Relaxed crystal structures

Ca3Ga3N5 (P-1), relaxed in LDA:
{"group": "P-1", "cell": {"a": 5.783, "b": 6.737, "c": 8.251, "alpha": 107.04, "beta": 106.63, "gamma": 95.03}, "sites": [["Ca", "2i", 0.1519, 0.1398, 0.1941], ["Ca", "2i", 0.1686, 0.3675, 0.8843], ["Ca", "2i", 0.3163, 0.9127, 0.605], ["Ga", "2i", 0.2144, 0.4439, 0.5651], ["Ga", "2i", 0.3567, 0.6363, 0.2829], ["Ga", "2i", 0.4042, 0.8119, 0.9685], ["N", "2i", 0.1003, 0.5689, 0.3814], ["N", "2i", 0.2049, 0.7347, 0.093], ["N", "2i", 0.2573, 0.0287, 0.8844], ["N", "2i", 0.3545, 0.1964, 0.5068], ["N", "2i", 0.4773, 0.5996, 0.7875]]}

Mg3Ga3N5 (P-1), relaxed in r2SCAN:
{"group": "P-1", "cell": {"a": 5.786, "b": 6.427, "c": 7.889, "alpha": 104.67, "beta": 111.65, "gamma": 92.78}, "sites": [["Mg", "2i", 0.0901, 0.0653, 0.206], ["Mg", "2i", 0.1877, 0.3681, 0.8984], ["Mg", "2i", 0.3278, 0.9239, 0.5895], ["Ga", "2i", 0.2149, 0.4318, 0.562], ["Ga", "2i", 0.3322, 0.646, 0.2754], ["Ga", "2i", 0.39, 0.8088, 0.9622], ["N", "2i", 0.1001, 0.6215, 0.3989], ["N", "2i", 0.1414, 0.7546, 0.0616], ["N", "2i", 0.2802, 0.0338, 0.8368], ["N", "2i", 0.3619, 0.1845, 0.4811], ["N", "2i", 0.4674, 0.5497, 0.8192]]}
